Relaxed structures: Hf2VSi2

In Hf2VSi2, every Hf atom was replaced by Ti, Zr or Nb. Each began in the structure of Hf2VSi2, and the atoms and the lattice relaxed within its symmetry.

Hf2VSi2 (P4/mbm), relaxed in BLYP (Quantum ESPRESSO):
{"group": "P4/mbm", "cell": {"a": 6.692, "c": 3.84}, "sites": [["Hf", "4g", 0.1757, 0.6757, 0], ["Si", "4h", 0.129, 0.371, 0.5], ["V", "2b", 0, 0, 0.5]]}

Hf2VSi2 (P4/mbm), relaxed in SCAN (VASP):
{"group": "P4/mbm", "cell": {"a": 6.573, "c": 3.742}, "sites": [["Hf", "4g", 0.1752, 0.6752, 0], ["Si", "4h", 0.1284, 0.3716, 0.5], ["V", "2b", 0, 0, 0.5]]}

Hf2VSi2 (P4/mbm), relaxed in LDA (SIESTA):
{"group": "P4/mbm", "cell": {"a": 6.515, "c": 3.701}, "sites": [["Hf", "4g", 0.175, 0.675, 0], ["Si", "4h", 0.1288, 0.3711, 0.5], ["V", "2b", 0, 0, 0.5]]}

Ti2VSi2 (P4/mbm), relaxed in r2SCAN (VASP):
{"group": "P4/mbm", "cell": {"a": 6.45, "c": 3.477}, "sites": [["Si", "4h", 0.1294, 0.3706, 0.5], ["Ti", "4g", 0.1723, 0.6723, 0], ["V", "2b", 0, 0, 0.5]]}

Zr2VSi2 (P4/mbm), relaxed in PBEsol (VASP):
{"group": "P4/mbm", "cell": {"a": 6.631, "c": 3.769}, "sites": [["Si", "4h", 0.1285, 0.3715, 0.5], ["V", "2b", 0, 0, 0.5], ["Zr", "4g", 0.1749, 0.6749, 0]]}

Nb2VSi2 (P4/mbm), relaxed in PBEsol (VASP):
{"group": "P4/mbm", "cell": {"a": 6.478, "c": 3.514}, "sites": [["Nb", "4g", 0.1717, 0.6717, 0], ["Si", "4h", 0.1309, 0.3691, 0.5], ["V", "2b", 0, 0, 0.5]]}

Nb2VSi2 (P4/mbm), relaxed in BLYP (Quantum ESPRESSO):
{"group": "P4/mbm", "cell": {"a": 6.611, "c": 3.613}, "sites": [["Nb", "4g", 0.172, 0.672, 0], ["Si", "4h", 0.1313, 0.3687, 0.5], ["V", "2b", 0, 0, 0.5]]}

Nb2VSi2 (P4/mbm), relaxed in SCAN (VASP):
{"group": "P4/mbm", "cell": {"a": 6.513, "c": 3.537}, "sites": [["Nb", "4g", 0.1726, 0.6726, 0], ["Si", "4h", 0.1305, 0.3695, 0.5], ["V", "2b", 0, 0, 0.5]]}

Nb2VSi2 (P4/mbm), relaxed in LDA (SIESTA):
{"group": "P4/mbm", "cell": {"a": 6.448, "c": 3.494}, "sites": [["Nb", "4g", 0.172, 0.672, 0], ["Si", "4h", 0.1307, 0.3693, 0.5], ["V", "2b", 0, 0, 0.5]]}

Ti2VSi2 (P4/mbm), held on the lattice of Hf2VSi2, relaxed in r2SCAN (VASP):
{"group": "P4/mbm", "cell": {"a": 6.592, "c": 3.76}, "sites": [["Si", "4h", 0.1309, 0.3691, 0.5], ["Ti", "4g", 0.1723, 0.6723, 0], ["V", "2b", 0, 0, 0.5]]}

Ti2VSi2 (P4/mbm), held on the lattice of Hf2VSi2, relaxed in PBEsol (VASP):
{"group": "P4/mbm", "cell": {"a": 6.562, "c": 3.739}, "sites": [["Si", "4h", 0.1317, 0.3683, 0.5], ["Ti", "4g", 0.1716, 0.6716, 0], ["V", "2b", 0, 0, 0.5]]}
